Relaxed structures: P63/mmc Mg(10-11) on I41/amd ScPO4(110)

6 cells of Mg(10-11) on 4 of ScPO4(110), with [1-210] along [1-10]; the film is strained by −1.5% and −1.8% in the plane and +1.2% along its normal. The learned potential PET-MAD placed the film on the substrate, for up to three pairs of terminations. DFT then relaxed up to 6 Å on each side of the interface, with the rest of the substrate held and the rest of the film rigid, and the same atoms of each slab alone.

The interface (Mg60O128P32Sc32), relaxed in r2SCAN+rVV10:
252
Lattice="-7.8709 4.9168 0 -6.143 -9.8337 0 0 0 43.2" pbc="T T F"
O -7.361 -8.693 6.599
O -7.312 -6.063 6.59
O -9.761 -3.776 6.599
O -4.29 -3.776 6.599
O -9.712 -1.146 6.59
O -4.241 -1.146 6.59
O -6.689 1.14 6.599
O -6.64 3.771 6.59
P -7.343 -7.376 7.382
P -9.742 -2.459 7.382
P -4.271 -2.459 7.382
P -6.671 2.458 7.382
Sc -11.28 -4.919 7.617
Sc -5.809 -4.919 7.617
Sc -8.209 -0.003 7.617
Sc -2.737 -0.003 7.617
O -8.621 -7.647 8.269
O -6.073 -7.097 8.281
O -11.021 -2.731 8.269
O -5.55 -2.731 8.269
O -8.473 -2.18 8.281
O -3.001 -2.18 8.281
O -7.949 2.186 8.269
O -5.401 2.737 8.281
O -9.789 -5.267 9.011
O -4.317 -5.267 9.011
O -12.774 -4.564 9.004
O -7.303 -4.564 9.004
O -6.717 -0.35 9.011
O -1.246 -0.35 9.011
O -9.702 0.353 9.004
O -4.231 0.353 9.004
Sc -4.607 -7.375 9.792
P -8.544 -4.916 9.842
P -3.072 -4.916 9.842
Sc -7.007 -2.458 9.792
Sc -1.536 -2.458 9.792
P -5.472 0.001 9.842
P -0.001 0 9.842
Sc -3.936 2.459 9.792
O -6.323 -8.563 10.675
O -8.361 -6.189 10.67
O -8.722 -3.646 10.675
O -3.251 -3.646 10.675
O -10.76 -1.273 10.67
O -5.289 -1.273 10.67
O -5.651 1.271 10.675
O -7.689 3.644 10.67
O -11.089 -6.188 11.3
O -5.618 -6.188 11.3
O -11.465 -3.648 11.299
O -5.994 -3.648 11.299
O -8.018 -1.271 11.3
O -2.547 -1.271 11.3
O -8.394 1.269 11.299
O -2.922 1.269 11.299
Sc -7.343 -7.375 12.144
P -11.278 -4.917 12.144
P -5.807 -4.917 12.144
Sc -9.742 -2.458 12.144
Sc -4.271 -2.458 12.144
P -8.207 0 12.144
P -2.736 0 12.144
Sc -6.671 2.458 12.144
O -12.505 -5.297 12.982
O -7.033 -5.297 12.982
O -10.052 -4.537 12.982
O -4.581 -4.537 12.982
O -9.433 -0.38 12.982
O -3.962 -0.38 12.982
O -6.981 0.38 12.982
O -1.509 0.38 12.982
O -5.833 -7.755 13.625
O -8.852 -6.995 13.625
O -8.233 -2.838 13.625
O -2.762 -2.838 13.625
O -11.252 -2.078 13.625
O -5.781 -2.078 13.625
O -5.162 2.078 13.625
O -8.18 2.838 13.625
P -4.607 -7.375 14.464
Sc -8.543 -4.917 14.464
Sc -3.071 -4.917 14.464
P -7.007 -2.458 14.464
P -1.536 -2.458 14.464
Sc -5.471 0 14.464
Sc 0 0 14.464
P -3.935 2.458 14.464
O -10.275 -6.107 15.302
O -4.804 -6.107 15.302
O -12.282 -3.727 15.302
O -6.811 -3.727 15.302
O -7.203 -1.19 15.302
O -1.732 -1.19 15.302
O -9.21 1.19 15.302
O -3.739 1.19 15.302
O -7.146 -8.644 15.945
O -7.539 -6.107 15.945
O -9.546 -3.727 15.945
O -4.075 -3.727 15.945
O -9.939 -1.19 15.945
O -4.468 -1.19 15.945
O -6.475 1.19 15.945
O -6.867 3.727 15.945
P -7.343 -7.375 16.784
Sc -11.278 -4.917 16.784
Sc -5.807 -4.917 16.784
P -9.742 -2.458 16.784
P -4.271 -2.458 16.784
Sc -8.207 0 16.784
Sc -2.736 0 16.784
P -6.671 2.458 16.784
O -8.569 -7.755 17.622
O -6.117 -6.995 17.622
O -10.969 -2.838 17.622
O -5.498 -2.838 17.622
O -8.516 -2.078 17.622
O -3.045 -2.078 17.622
O -7.897 2.078 17.622
O -5.445 2.838 17.622
O -9.769 -5.297 18.265
O -4.298 -5.297 18.265
O -12.788 -4.537 18.265
O -7.316 -4.537 18.265
O -6.697 -0.38 18.265
O -1.226 -0.38 18.265
O -9.716 0.38 18.265
O -4.245 0.38 18.265
Sc -4.607 -7.375 19.104
P -8.543 -4.917 19.104
P -3.071 -4.917 19.104
Sc -7.007 -2.458 19.104
Sc -1.536 -2.458 19.104
P -5.471 0 19.104
P 0 0 19.104
Sc -3.935 2.458 19.104
O -6.334 -8.56 19.942
O -8.348 -6.188 19.945
O -8.736 -3.644 19.945
O -3.268 -3.646 19.945
O -10.745 -1.271 19.947
O -5.28 -1.274 19.943
O -5.666 1.27 19.947
O -7.678 3.644 19.945
O -11.082 -6.195 20.583
O -5.606 -6.189 20.583
O -11.469 -3.649 20.581
O -6.011 -3.644 20.587
O -8.006 -1.269 20.591
O -2.547 -1.269 20.576
O -8.408 1.276 20.587
O -2.931 1.278 20.577
Sc -7.342 -7.38 21.429
P -11.281 -4.923 21.42
P -5.812 -4.919 21.421
Sc -9.736 -2.464 21.425
Sc -4.28 -2.449 21.422
P -8.201 0.006 21.424
P -2.736 0.005 21.415
Sc -6.671 2.461 21.437
O -12.518 -5.306 22.247
O -1.498 0.383 22.242
O -7.039 -5.311 22.255
O -10.06 -4.546 22.272
O -4.592 -4.53 22.268
O -9.417 -0.38 22.279
O -3.961 -0.369 22.259
O -6.974 0.399 22.261
O -5.844 -7.744 22.937
O -8.823 -7.03 22.942
O -8.249 -2.84 22.928
O -2.798 -2.826 22.906
O -11.223 -2.095 22.909
O -5.766 -2.062 22.93
O -5.177 2.126 22.958
O -8.178 2.807 22.958
Sc -8.539 -4.918 23.704
Sc -3.072 -4.918 23.679
Sc -5.484 0.012 23.711
Sc -7.868 4.912 23.704
P -10.062 -7.382 23.801
P -12.455 -2.482 23.764
P -7.005 -2.456 23.77
P -1.58 -2.432 23.777
O -4.732 -6.12 24.61
O -12.273 -3.777 24.569
O -6.785 -3.749 24.567
O -7.214 -1.181 24.597
O -1.768 -1.12 24.551
O -3.788 1.16 24.627
O -10.158 -6.12 24.677
O -9.345 1.235 24.671
Mg -6.922 -4.311 26.505
Mg -1.652 -0.625 26.509
Mg -6.931 2.552 26.545
Mg -4.225 -5.914 26.575
Mg -12.292 -4.325 26.554
Mg -9.554 -2.696 26.62
Mg -7.175 -0.548 26.557
Mg -4.388 0.888 26.57
Mg -9.547 -5.857 26.668
Mg -9.886 1.059 26.687
Mg -6.957 -7.541 26.833
Mg -4.59 -2.15 26.878
Mg -7.183 -2.565 28.925
Mg -4.562 -4.257 29.009
Mg -9.8 -0.946 29.002
Mg -2.684 1.398 28.976
Mg -5.255 3.077 28.951
Mg -7.887 4.676 28.997
Mg -4.655 -7.398 29.194
Mg -8.05 1.556 29.232
Mg -7.296 -5.721 29.286
Mg -9.916 -4.108 29.286
Mg -2.755 -1.705 29.252
Mg -5.436 -0.068 29.297
Mg -6.867 -8.106 31.372
Mg -9.491 -6.467 31.372
Mg -12.115 -4.828 31.372
Mg -5.108 -2.369 31.372
Mg -7.732 -0.73 31.372
Mg -10.355 0.909 31.372
Mg -5.228 -5.479 31.764
Mg -7.851 -3.84 31.764
Mg -10.475 -2.202 31.764
Mg -3.468 0.257 31.764
Mg -6.092 1.896 31.764
Mg -8.715 3.535 31.764
Mg -7.498 -6.197 33.817
Mg -10.122 -4.558 33.817
Mg -12.745 -2.919 33.817
Mg -3.115 -2.1 33.817
Mg -5.739 -0.461 33.817
Mg -8.362 1.178 33.817
Mg -5.862 -3.578 34.217
Mg -8.485 -1.939 34.217
Mg -11.109 -0.3 34.217
Mg -1.478 0.519 34.217
Mg -4.102 2.158 34.217
Mg -6.726 3.797 34.217
Mg -5.506 -5.931 36.306
Mg -8.13 -4.292 36.306
Mg -10.754 -2.653 36.306
Mg -3.747 -0.194 36.306
Mg -6.37 1.445 36.306
Mg -8.994 3.084 36.306
Mg -8.24 -7.387 36.637
Mg -10.864 -5.748 36.637
Mg -13.487 -4.109 36.637
Mg -3.857 -3.29 36.637
Mg -6.481 -1.651 36.637
Mg -9.104 -0.012 36.637

The strained slab of P63/mmc Mg(10-11) alone (Mg60), relaxed in r2SCAN+rVV10:
60
Lattice="-7.8709 4.9168 0 -6.143 -9.8337 0 0 0 24" pbc="T T F"
Mg -3.865 -6.177 6.929
Mg -6.489 -4.538 6.929
Mg -9.112 -2.899 6.929
Mg -2.105 -0.441 6.929
Mg -4.729 1.198 6.929
Mg -7.353 2.837 6.929
Mg -6.601 -7.632 7.264
Mg -9.225 -5.993 7.264
Mg -11.848 -4.354 7.264
Mg -2.218 -3.534 7.264
Mg -4.841 -1.896 7.264
Mg -7.465 -0.257 7.264
Mg -4.488 -4.25 9.351
Mg -7.111 -2.611 9.351
Mg -9.735 -0.972 9.351
Mg -0.105 -0.153 9.351
Mg -2.728 1.486 9.351
Mg -5.352 3.125 9.351
Mg -4.612 -7.363 9.752
Mg -7.236 -5.724 9.752
Mg -9.859 -4.085 9.752
Mg -2.852 -1.627 9.752
Mg -5.476 0.012 9.752
Mg -8.1 1.651 9.752
Mg -6.885 -8.085 11.806
Mg -9.509 -6.446 11.806
Mg -12.132 -4.807 11.806
Mg -2.502 -3.987 11.806
Mg -5.125 -2.348 11.806
Mg -7.749 -0.709 11.806
Mg -5.245 -5.458 12.197
Mg -7.869 -3.819 12.197
Mg -10.492 -2.18 12.197
Mg -0.862 -1.361 12.197
Mg -3.485 0.278 12.197
Mg -6.109 1.917 12.197
Mg -4.892 -7.815 14.251
Mg -7.516 -6.176 14.251
Mg -10.139 -4.537 14.251
Mg -3.132 -2.079 14.251
Mg -5.756 -0.44 14.251
Mg -8.38 1.199 14.251
Mg -3.255 -5.196 14.65
Mg -5.879 -3.557 14.65
Mg -8.502 -1.918 14.65
Mg -1.496 0.541 14.65
Mg -4.119 2.18 14.65
Mg -6.743 3.818 14.65
Mg -5.524 -5.91 16.74
Mg -8.148 -4.271 16.74
Mg -10.771 -2.632 16.74
Mg -1.141 -1.812 16.74
Mg -3.764 -0.173 16.74
Mg -6.388 1.466 16.74
Mg -5.634 -9.005 17.07
Mg -8.258 -7.366 17.07
Mg -10.881 -5.727 17.07
Mg -3.874 -3.269 17.07
Mg -6.498 -1.63 17.07
Mg -9.121 0.009 17.07
